Relaxed structures: Fd-3m La2Zr2O7(110) on P21/c Ca3WO6(010)

1 cell of La2Zr2O7(110) on 2 of Ca3WO6(010), with [1-10] along [101]; the film is strained by +4.5% and +2.3% in the plane and −2.0% along its normal. The learned potential PET-MAD placed the film on the substrate, for up to three pairs of terminations. DFT then relaxed up to 6 Å on each side of the interface, with the rest of the substrate held and the rest of the film rigid, and the same atoms of each slab alone.

The interface (42 Ca, 20 La, 154 O, 14 W and 20 Zr atoms), relaxed in r2SCAN+rVV10:
250
Lattice="-0.049 7.967 0 -11.0363 0 0 0 0 53.76" pbc="T T F"
O -10.43 3.938 7.087
O -4.912 3.938 7.087
O -9.807 0.203 7.174
O -4.288 0.203 7.174
O -7.724 1.771 7.623
O -2.206 1.771 7.623
Ca -8.366 3.963 7.763
Ca -2.848 3.963 7.763
Ca -10.888 5.954 7.81
Ca -5.37 5.954 7.81
Ca -11.04 2.08 8.075
Ca -5.522 2.08 8.075
W -8.354 0.155 8.273
W -2.836 0.155 8.273
O -8.622 6.21 8.252
O -3.104 6.21 8.252
O -6.618 7.691 8.799
O -1.1 7.691 8.799
O -6.523 4.571 9.363
O -1.005 4.571 9.363
O -9.099 0.573 9.854
O -3.581 0.573 9.854
O -9.428 3.686 9.88
O -3.91 3.686 9.88
O -6.133 2.21 10.504
O -0.615 2.21 10.504
Ca -8.222 5.79 10.599
Ca -2.704 5.79 10.599
Ca -5.585 0.039 10.894
Ca -0.067 0.039 10.894
W -11.041 3.988 10.851
W -5.523 3.988 10.851
O -10.457 5.817 11.168
O -4.938 5.817 11.168
Ca -8.331 2.197 11.319
Ca -2.813 2.197 11.319
O -7.085 4.345 11.959
O -1.567 4.345 11.959
O -7.405 7.401 12.198
O -1.887 7.401 12.198
O -10.14 3.417 12.5
O -4.622 3.417 12.5
O -9.85 0.404 12.786
O -4.332 0.404 12.786
O -7.649 1.795 13.491
O -2.131 1.795 13.491
Ca -5.647 6.024 13.454
Ca -0.129 6.024 13.454
W -8.277 0 13.802
W -2.759 0 13.802
Ca -8.302 3.983 13.802
Ca -2.784 3.983 13.802
Ca -10.956 1.944 14.149
Ca -5.438 1.944 14.149
O -8.954 6.172 14.113
O -3.436 6.172 14.113
O -6.753 7.563 14.818
O -1.235 7.563 14.818
O -6.464 4.55 15.104
O -0.945 4.55 15.104
O -9.198 0.566 15.406
O -3.68 0.566 15.406
O -9.488 3.579 15.692
O -3.97 3.579 15.692
O -6.171 2.189 16.396
O -0.653 2.189 16.396
Ca -8.221 5.927 16.36
Ca -2.703 5.927 16.36
Ca -5.518 0 16.707
Ca 0 0 16.707
W -5.543 3.983 16.707
W -0.025 3.983 16.707
O -10.433 5.778 17.019
O -4.915 5.778 17.019
Ca -8.382 2.04 17.055
Ca -2.864 2.04 17.055
O -7.116 4.388 17.723
O -1.597 4.388 17.723
O -7.405 7.401 18.009
O -1.887 7.401 18.009
O -10.14 3.417 18.311
O -4.622 3.417 18.311
O -9.85 0.404 18.597
O -4.332 0.404 18.597
O -7.649 1.795 19.302
O -2.131 1.795 19.302
Ca -5.647 6.024 19.265
Ca -0.129 6.024 19.265
W -8.277 0 19.613
W -2.759 0 19.613
Ca -8.302 3.983 19.613
Ca -2.784 3.983 19.613
O -8.954 6.172 19.924
O -3.436 6.172 19.924
Ca -10.956 1.944 19.961
Ca -5.438 1.944 19.961
O -6.753 7.563 20.629
O -1.235 7.563 20.629
O -6.464 4.55 20.915
O -0.945 4.55 20.915
O -9.21 0.59 21.199
O -3.685 0.607 21.203
O -9.493 3.596 21.533
O -3.97 3.609 21.477
Ca -2.729 5.791 22.097
Ca -8.248 5.878 22.14
O -6.131 2.176 22.229
O -0.672 2.188 22.216
Ca -5.481 0.024 22.532
W -5.558 3.991 22.524
Ca -11.043 7.94 22.498
W -0.026 3.965 22.554
O -4.932 5.803 22.781
Ca -8.37 2.017 22.884
Ca -2.865 2.172 22.873
O -10.48 5.761 22.907
O -7.16 4.317 23.463
O -2.043 7.524 23.499
O -1.635 4.347 23.612
O -7.495 7.444 23.659
O -10.186 3.395 24.144
O -4.553 3.491 24.096
O -9.826 0.534 24.323
O -4.414 0.396 24.65
Ca -5.529 6.097 25.005
W -2.673 7.852 25.144
O -7.686 1.776 25.251
O -2.356 1.768 25.308
Ca -0.122 5.647 25.318
W -8.37 7.856 25.294
Ca -8.328 3.938 25.402
Ca -2.701 4.001 25.66
O -9.002 6.118 25.671
O -3.333 6.221 25.726
Ca -5.578 2.261 25.789
Ca -11.009 1.855 25.927
O -1.146 7.641 26.146
O -6.803 7.531 26.232
O -6.341 4.54 26.258
O -0.75 3.961 26.747
O -9.273 0.441 26.975
O -8.975 3.353 27.537
La -7.491 5.68 27.893
Zr -7.952 1.629 28.043
O -6.134 2.602 28.108
O -6.919 7.87 28.743
La -10.953 3.771 29.045
O -5.737 5.42 29.511
O -0.867 1.618 29.647
O -9.299 5.597 29.611
O -8.905 1.573 29.744
O -1.318 5.621 29.66
Zr -5.231 3.344 29.806
La -10.83 7.542 29.795
O -4.377 1.429 29.911
Zr -5.336 7.541 29.963
O -3.692 3.836 31.075
O -6.584 3.129 31.196
O -3.804 7.034 31.229
La -2.326 1.669 31.429
O -6.601 7.742 31.449
Zr -2.347 5.51 31.462
Zr -8.024 1.503 31.642
La -8.164 5.418 31.627
O -1.046 3.914 31.93
O -1.029 7.151 31.87
O -9.344 7.84 31.876
O -9.163 3.129 32.066
O -7.023 1.518 33.435
O -3.818 1.512 33.435
O -0.518 1.505 33.44
Zr -10.69 3.502 33.435
La -5.172 3.503 33.435
O -9.826 5.497 33.434
O -6.528 5.493 33.435
O -3.329 5.477 33.436
Zr -10.716 7.486 33.437
La -5.199 7.486 33.435
O -9.298 3.137 34.984
O -1.048 3.867 34.98
O -1.058 7.115 34.985
O -9.335 7.852 34.981
Zr -7.921 1.511 35.304
La -2.401 1.51 35.302
La -7.945 5.495 35.301
Zr -2.426 5.494 35.304
O -6.551 3.131 35.624
O -3.794 3.874 35.628
O -3.803 7.124 35.623
O -6.59 7.849 35.625
O -8.823 1.494 37.171
O -4.284 1.514 37.17
O -0.985 1.509 37.171
La -10.692 3.502 37.17
Zr -5.173 3.502 37.172
O -9.361 5.495 37.17
O -6.061 5.488 37.175
O -1.529 5.502 37.171
La -10.715 7.486 37.171
Zr -5.197 7.486 37.17
O -6.551 3.132 38.72
O -3.792 3.869 38.716
O -3.805 7.12 38.719
O -6.59 7.851 38.715
Zr -7.919 1.51 39.039
La -2.402 1.511 39.036
La -7.944 5.493 39.037
Zr -2.427 5.495 39.039
O -9.297 3.14 39.359
O -1.048 3.865 39.36
O -1.057 7.115 39.36
O -9.336 7.857 39.363
O -7.023 1.518 40.906
O -3.818 1.512 40.906
O -0.518 1.505 40.91
Zr -10.69 3.502 40.906
La -5.172 3.503 40.906
O -9.826 5.497 40.905
O -6.528 5.493 40.906
O -3.329 5.477 40.907
Zr -10.716 7.486 40.907
La -5.199 7.486 40.905
O -9.29 3.155 42.437
O -1.056 3.873 42.407
O -1.037 7.087 42.433
O -9.317 7.836 42.43
Zr -8.035 1.513 42.662
La -8.045 5.474 42.697
Zr -2.324 5.476 42.94
La -2.427 1.576 42.965
O -6.627 3.196 43.014
O -6.638 7.815 43.003
O -3.766 3.915 43.316
O -3.775 7.076 43.289
O -4.542 1.528 44.459
O -0.81 1.508 44.517
Zr -5.409 3.427 44.541
Zr -5.373 7.591 44.491
O -8.799 1.496 44.552
La -10.738 7.455 44.631
La -10.643 3.492 44.73
O -9.137 5.528 44.684
O -6.032 5.509 44.73
O -1.18 5.486 44.655
O -6.555 2.958 46.124
O -6.558 7.864 46.135
Zr -8.104 1.545 46.365
La -7.763 5.848 46.448
O -9.352 3.059 46.698
O -9.181 7.678 46.658

The strained slab of Fd-3m La2Zr2O7(110) alone (20 La, 70 O and 20 Zr atoms), relaxed in r2SCAN+rVV10:
110
Lattice="-0.049 7.967 0 -11.0363 0 0 0 0 33.6" pbc="T T F"
O -9.353 3.076 7.291
O -9.199 7.689 7.328
La -7.801 5.84 7.534
Zr -8.132 1.558 7.604
O -6.559 2.947 7.849
O -6.558 7.848 7.824
La -10.672 3.496 9.26
O -9.197 5.514 9.287
O -6.102 5.495 9.263
O -1.184 5.476 9.326
O -8.81 1.495 9.42
O -0.839 1.499 9.429
Zr -5.428 3.424 9.438
La -10.76 7.441 9.353
O -4.564 1.519 9.54
Zr -5.39 7.59 9.479
O -3.78 3.905 10.652
O -3.793 7.047 10.664
La -2.437 1.587 11.019
O -6.648 3.193 10.963
Zr -2.344 5.473 11.033
O -6.665 7.799 10.966
Zr -8.05 1.503 11.308
La -8.043 5.463 11.256
O -9.313 3.143 11.528
O -1.08 3.84 11.549
O -1.062 7.086 11.537
O -9.345 7.836 11.53
O -7.037 1.51 13.064
O -3.833 1.503 13.063
O -0.533 1.496 13.068
Zr -10.705 3.494 13.063
La -5.187 3.494 13.064
O -9.841 5.489 13.063
O -6.542 5.484 13.064
O -3.344 5.469 13.064
Zr -10.73 7.477 13.065
La -5.213 7.477 13.063
O -9.313 3.128 14.613
O -1.062 3.858 14.608
O -1.072 7.107 14.614
O -9.35 7.844 14.61
Zr -7.935 1.503 14.932
La -2.416 1.501 14.931
La -7.96 5.486 14.929
Zr -2.44 5.485 14.932
O -6.566 3.123 15.253
O -3.808 3.865 15.257
O -3.818 7.115 15.252
O -6.605 7.84 15.254
O -8.837 1.485 16.8
O -4.298 1.505 16.798
O -1 1.5 16.799
La -10.707 3.494 16.799
Zr -5.188 3.493 16.801
O -9.375 5.487 16.799
O -6.076 5.48 16.804
O -1.544 5.493 16.799
La -10.729 7.478 16.799
Zr -5.211 7.477 16.799
O -6.566 3.123 18.349
O -3.807 3.86 18.345
O -3.819 7.112 18.348
O -6.605 7.842 18.344
Zr -7.934 1.502 18.668
La -2.417 1.502 18.665
La -7.959 5.485 18.666
Zr -2.442 5.486 18.668
O -9.312 3.132 18.987
O -1.062 3.857 18.989
O -1.072 7.106 18.989
O -9.351 7.849 18.992
O -7.037 1.51 20.535
O -3.833 1.503 20.534
O -0.533 1.496 20.539
Zr -10.705 3.494 20.534
La -5.187 3.494 20.535
O -9.841 5.489 20.534
O -6.542 5.484 20.535
O -3.344 5.469 20.535
Zr -10.73 7.477 20.536
La -5.213 7.477 20.534
O -1.071 3.865 22.036
O -9.304 3.146 22.065
O -1.052 7.078 22.061
O -9.332 7.827 22.058
Zr -8.05 1.505 22.291
La -8.06 5.465 22.325
La -2.442 1.567 22.593
O -6.641 3.188 22.642
Zr -2.338 5.467 22.569
O -6.653 7.807 22.631
O -3.781 3.906 22.945
O -3.79 7.067 22.917
O -4.557 1.519 24.088
O -0.825 1.499 24.146
Zr -5.387 7.583 24.12
O -8.813 1.487 24.18
Zr -5.423 3.418 24.17
O -9.152 5.519 24.312
O -1.194 5.478 24.284
La -10.752 7.446 24.259
La -10.658 3.484 24.358
O -6.046 5.5 24.359
O -6.57 2.95 25.753
O -6.573 7.855 25.763
Zr -8.119 1.537 25.994
La -7.778 5.84 26.077
O -9.366 3.05 26.326
O -9.195 7.67 26.287

The interface (42 Ca, 20 La, 154 O, 14 W and 20 Zr atoms), relaxed in r2SCAN+rVV10:
250
Lattice="-0.049 7.967 0 -11.0363 0 0 0 0 53.76" pbc="T T F"
O -7.287 7.2 6.738
O -1.769 7.2 6.738
O -9.89 0.306 7.258
O -4.372 0.306 7.258
O -7.635 1.782 7.881
O -2.117 1.782 7.881
Ca -11.07 6.349 8.021
Ca -5.552 6.349 8.021
W -8.293 7.961 7.997
W -2.775 7.961 7.997
Ca -8.188 3.916 8.327
Ca -2.67 3.916 8.327
O -8.893 6.034 8.431
O -3.374 6.034 8.431
Ca -10.986 1.694 8.718
Ca -5.468 1.694 8.718
O -6.327 4.478 9.344
O -0.809 4.478 9.344
O -6.805 7.63 9.315
O -1.287 7.63 9.315
O -9.258 0.382 9.828
O -3.74 0.382 9.828
O -9.524 3.42 10.008
O -4.006 3.42 10.008
Ca -8.261 6.134 10.652
Ca -2.743 6.134 10.652
O -6.215 2.172 10.848
O -0.697 2.172 10.848
W -5.548 3.963 11.082
W -0.03 3.963 11.082
Ca -5.578 7.935 11.148
Ca -0.06 7.935 11.148
Ca -8.421 1.905 11.385
Ca -2.903 1.905 11.385
O -10.417 5.74 11.365
O -4.899 5.74 11.365
O -7.119 4.434 12.016
O -1.601 4.434 12.016
O -7.405 7.401 12.381
O -1.887 7.401 12.381
O -10.14 3.417 12.683
O -4.622 3.417 12.683
O -9.85 0.404 12.969
O -4.332 0.404 12.969
Ca -5.647 6.024 13.637
Ca -0.129 6.024 13.637
O -7.649 1.795 13.674
O -2.131 1.795 13.674
W -8.277 0 13.985
W -2.759 0 13.985
Ca -8.302 3.983 13.985
Ca -2.784 3.983 13.985
Ca -10.956 1.944 14.333
Ca -5.438 1.944 14.333
O -8.954 6.172 14.296
O -3.436 6.172 14.296
O -6.753 7.563 15.001
O -1.235 7.563 15.001
O -6.464 4.55 15.287
O -0.945 4.55 15.287
O -9.198 0.566 15.589
O -3.68 0.566 15.589
O -9.488 3.579 15.875
O -3.97 3.579 15.875
Ca -8.221 5.927 16.543
Ca -2.703 5.927 16.543
O -6.171 2.189 16.579
O -0.653 2.189 16.579
Ca -5.518 0 16.891
Ca 0 0 16.891
W -5.543 3.983 16.891
W -0.025 3.983 16.891
Ca -8.382 2.04 17.238
Ca -2.864 2.04 17.238
O -10.433 5.778 17.202
O -4.915 5.778 17.202
O -7.116 4.388 17.906
O -1.597 4.388 17.906
O -7.405 7.401 18.192
O -1.887 7.401 18.192
O -10.14 3.417 18.494
O -4.622 3.417 18.494
O -9.85 0.404 18.78
O -4.332 0.404 18.78
Ca -5.647 6.024 19.449
Ca -0.129 6.024 19.449
O -7.649 1.795 19.485
O -2.131 1.795 19.485
W -8.277 0 19.796
W -2.759 0 19.796
Ca -8.302 3.983 19.796
Ca -2.784 3.983 19.796
Ca -10.956 1.944 20.144
Ca -5.438 1.944 20.144
O -8.954 6.172 20.107
O -3.436 6.172 20.107
O -6.753 7.563 20.812
O -1.235 7.563 20.812
O -6.464 4.55 21.098
O -0.945 4.55 21.098
O -9.189 0.545 21.391
O -3.698 0.619 21.356
O -9.539 3.459 21.561
O -3.94 3.637 21.795
O -0.719 2.18 22.369
Ca -2.675 5.905 22.394
Ca -8.172 6.071 22.399
O -6.13 2.237 22.452
Ca -5.488 0.028 22.612
W -11.017 3.929 22.631
Ca -0.049 7.954 22.646
W -5.55 4.029 22.742
O -10.364 5.734 22.95
O -4.912 5.831 22.957
Ca -8.345 1.931 23.09
Ca -2.872 1.967 23.066
O -1.48 4.407 23.817
O -7.083 4.521 23.824
O -1.869 7.452 23.922
O -7.318 7.617 23.98
O -10 3.278 24.092
O -9.738 0.41 24.435
O -4.314 0.316 24.492
O -4.661 3.53 24.461
Ca -0.141 6.03 25.055
Ca -5.614 6.218 25.097
O -2.216 1.838 25.231
O -7.7 1.958 25.426
Ca -0.028 1.781 25.624
Ca -8.613 4.04 25.6
W -8.291 0.048 25.701
Ca -2.686 3.987 25.677
W -2.852 7.942 25.66
Ca -5.5 1.655 25.794
O -8.964 6.266 25.812
O -3.409 6.157 25.881
O -1.105 7.656 26.396
O -10.932 3.898 26.479
O -6.718 7.68 26.52
O -9.347 0.738 27.13
O -3.691 0.705 27.058
Zr -0.047 3.939 28.429
La -11.064 7.469 28.41
O -1.526 5.277 28.54
O -9.745 5.49 28.533
O -1.081 2.075 28.683
O -9.997 3.312 30.118
La -8.001 1.564 30.235
Zr -2.391 1.672 30.196
O -6.865 3.619 30.181
O -3.241 3.599 30.237
La -8.082 5.667 30.188
O -6.548 7.595 30.168
O -1.807 7.583 30.176
O -9.524 7.718 30.25
Zr -2.527 5.553 30.309
O -3.996 1.229 31.501
O -4.062 5.956 31.568
O -1.171 1.925 31.728
O -1.161 5.215 31.675
La -5.299 3.567 31.818
Zr -5.45 7.604 31.875
Zr -10.747 3.548 32.011
La -10.809 7.612 32.067
O -6.711 1.276 32.315
O -9.493 5.192 32.284
O -9.491 1.947 32.377
O -6.745 6.005 32.378
Zr -8.096 1.594 33.866
La -2.578 1.594 33.867
O -7.231 3.592 33.871
O -3.932 3.585 33.866
O -0.727 3.578 33.867
Zr -8.12 5.578 33.868
La -2.6 5.578 33.866
O -9.009 7.566 33.866
O -4.47 7.587 33.867
O -1.271 7.571 33.867
O -6.702 1.23 35.411
O -9.488 1.96 35.415
O -9.5 5.212 35.412
O -6.741 5.948 35.416
Zr -10.865 3.586 35.735
La -5.349 3.587 35.734
La -10.89 7.569 35.732
Zr -5.373 7.57 35.735
O -3.956 1.223 36.059
O -1.199 1.966 36.056
O -1.209 5.215 36.056
O -3.996 5.94 36.055
La -8.094 1.594 37.601
Zr -2.577 1.595 37.603
O -9.964 3.603 37.602
O -6.765 3.588 37.602
O -3.466 3.583 37.601
La -8.121 5.577 37.602
Zr -2.602 5.578 37.602
O -9.474 7.568 37.602
O -6.27 7.562 37.602
O -1.738 7.575 37.606
O -3.958 1.228 39.148
O -1.208 5.213 39.146
O -1.199 1.965 39.152
O -3.994 5.943 39.151
Zr -10.867 3.586 39.471
La -5.347 3.586 39.468
La -10.891 7.571 39.469
Zr -5.372 7.569 39.471
O -6.702 1.232 39.792
O -9.489 1.956 39.79
O -9.499 5.206 39.795
O -6.742 5.949 39.791
Zr -8.096 1.594 41.337
La -2.578 1.594 41.338
O -7.231 3.592 41.342
O -3.932 3.585 41.337
O -0.727 3.578 41.337
Zr -8.12 5.578 41.339
La -2.6 5.578 41.337
O -9.009 7.566 41.336
O -4.47 7.587 41.338
O -1.271 7.571 41.337
O -6.694 1.224 42.838
O -9.496 1.942 42.868
O -9.518 5.228 42.861
O -6.762 5.977 42.864
Zr -10.751 3.584 43.094
La -10.79 7.59 43.128
O -1.123 1.9 43.445
La -5.323 3.521 43.396
O -1.161 5.249 43.434
Zr -5.476 7.588 43.372
O -3.984 1.182 43.747
O -4.024 5.988 43.72
O -6.94 3.589 44.949
O -3.208 3.569 44.891
Zr -2.426 5.473 44.922
Zr -2.341 1.67 44.972
O -9.988 3.601 44.983
La -8.097 5.609 45.062
O -9.698 7.536 45.115
O -6.619 7.577 45.087
La -8.143 1.605 45.161
O -1.767 7.555 45.162
O -1.195 2.139 46.556
O -1.241 5.2 46.566
Zr -10.682 3.552 46.797
La -11.072 7.215 46.88
O -9.435 2.038 47.129
O -9.655 5.386 47.089
